Relaxed structures from a DFT study of the reaction Ge2H6(g) → GeH3* + GeH3* (dissociative adsorption) at the two atoms of one dimer (bare Si and bare Si) on otherwise H-covered Si0.25Ge0.75(001)-2×1

They can include metastable forms and reference structures, such as a clean host or a free molecule. Learned potentials proposed many of the starting structures, and made any amorphous part.

A slab (Ge85H52Si29), relaxed in r2SCAN+rVV10 with the first 64 atoms held:
166
Lattice="15.8444 0 0 0 15.8444 0 0 0 27.5" pbc="T T F"
H 1.981 0.81 6
H 5.942 0.81 6
H 9.903 0.81 6
H 13.864 0.81 6
H 1.981 3.152 6
H 5.942 3.152 6
H 9.903 3.152 6
H 13.864 3.152 6
H 1.981 4.771 6
H 5.942 4.809 6.032
H 9.903 4.771 6
H 13.864 4.771 6
H 1.981 7.113 6
H 5.942 7.075 6.032
H 9.903 7.113 6
H 13.864 7.113 6
H 1.981 8.732 6
H 5.942 8.732 6
H 9.903 8.732 6
H 13.864 8.77 6.032
H 13.864 11.036 6.032
H 1.981 11.074 6
H 5.942 11.074 6
H 9.903 11.074 6
H 1.981 12.731 6.032
H 5.942 12.731 6.032
H 9.903 12.693 6
H 13.864 12.693 6
H 1.981 14.997 6.032
H 5.942 14.997 6.032
H 9.903 15.035 6
H 13.864 15.035 6
Ge 1.981 1.981 7
Ge 5.942 1.981 7
Ge 9.903 1.981 7
Ge 13.864 1.981 7
Ge 1.981 5.942 7
Si 5.942 5.942 7
Ge 9.903 5.942 7
Ge 13.864 5.942 7
Ge 1.981 9.903 7
Ge 5.942 9.903 7
Ge 9.903 9.903 7
Si 13.864 9.903 7
Si 1.981 13.864 7
Si 5.942 13.864 7
Ge 9.903 13.864 7
Ge 13.864 13.864 7
Ge 0 1.981 8.401
Ge 3.961 1.981 8.401
Si 7.922 1.981 8.401
Ge 11.883 1.981 8.401
Ge 0 5.942 8.401
Si 3.961 5.942 8.401
Ge 7.922 5.942 8.401
Ge 11.883 5.942 8.401
Ge 0 9.903 8.401
Ge 3.961 9.903 8.401
Ge 7.922 9.903 8.401
Si 11.883 9.903 8.401
Ge 0 13.864 8.401
Ge 3.961 13.864 8.401
Si 7.922 13.864 8.401
Ge 11.883 13.864 8.401
Si 7.89 0 9.721
Si 11.917 11.859 9.741
Ge 3.959 0 9.816
Ge 11.94 0 9.826
Si 15.813 0.003 9.792
Ge 7.885 3.934 9.788
Ge 3.997 3.992 9.783
Ge 11.922 3.962 9.817
Ge 15.806 3.961 9.812
Ge 0.005 7.923 9.821
Ge 3.965 7.895 9.794
Ge 7.894 7.922 9.812
Ge 11.921 7.948 9.786
Ge 3.952 11.879 9.821
Ge 7.899 11.91 9.788
Si 15.84 11.88 9.774
Ge 1.986 3.975 11.12
Ge 9.894 3.956 11.124
Si 1.992 7.951 11.126
Ge 9.912 7.955 11.138
Si 1.936 11.857 11.096
Ge 9.946 11.886 11.099
Si 1.937 15.83 11.076
Ge 9.858 15.812 11.084
Si 13.907 0.027 11.25
Ge 13.869 11.887 11.192
Ge 5.976 15.841 11.244
Ge 13.866 3.931 11.328
Ge 5.941 3.962 11.299
Ge 5.931 7.915 11.284
Ge 13.874 7.919 11.284
Ge 5.938 11.892 11.285
Ge 1.98 1.94 12.435
Si 1.98 9.91 12.409
Si 9.908 9.928 12.448
Ge 1.985 13.852 12.407
Si 9.878 13.855 12.434
Ge 9.881 1.955 12.467
Ge 9.922 5.949 12.486
Ge 1.975 5.987 12.471
Si 13.866 1.929 12.694
Ge 5.914 1.965 12.743
Ge 5.952 9.9 12.73
Ge 13.867 9.927 12.707
Ge 5.959 13.875 12.749
Ge 13.863 13.89 12.652
Ge 5.959 5.949 12.763
Ge 13.902 5.945 12.77
Si 3.833 13.879 13.944
Ge 11.745 13.87 13.933
Ge 0.078 1.975 13.975
Si 3.815 1.951 13.971
Ge 11.799 1.957 13.976
Ge 3.848 5.942 14.042
Si 0.142 5.974 14.011
Ge 0.147 9.875 13.963
Ge 3.814 9.914 13.961
Ge 8.078 9.923 13.994
Ge 11.745 9.894 13.975
Ge 0.106 13.856 13.979
Si 8.08 13.853 13.958
Ge 8.022 1.944 14.051
Ge 8.064 5.971 14.062
Ge 11.792 5.972 14.054
Ge 3.21 3.903 15.233
Ge 0.716 3.983 15.223
Si 0.725 7.909 15.216
Si 11.127 7.951 15.248
Ge 0.752 11.872 15.243
Ge 3.239 11.933 15.212
Si 8.665 11.926 15.195
Ge 11.109 11.897 15.227
Ge 3.235 15.83 15.207
Si 8.666 15.778 15.208
Ge 11.113 15.826 15.243
Ge 8.689 3.946 15.308
Ge 11.185 3.943 15.274
Ge 3.167 7.944 15.274
Si 8.721 7.961 15.253
Ge 0.74 15.842 15.252
H 0.177 7.949 16.603
H 3.809 11.924 16.639
H 8.122 11.942 16.585
H 8.138 15.722 16.604
H 3.794 15.811 16.638
H 3.735 3.87 16.677
H 11.736 3.89 16.71
H 0.178 3.966 16.663
H 3.693 8.01 16.717
H 0.21 11.853 16.682
H 11.664 11.929 16.661
H 0.217 15.832 16.699
H 11.658 15.791 16.681
H 8.176 3.948 16.759
H 6.357 7.772 17.441
H 13.472 8.418 17.422
Ge 7.869 7.99 17.467
Ge 11.987 8.061 17.457
H 11.824 6.725 18.176
H 8.154 9.324 18.153
H 8.503 6.877 18.299
H 11.253 9.13 18.264
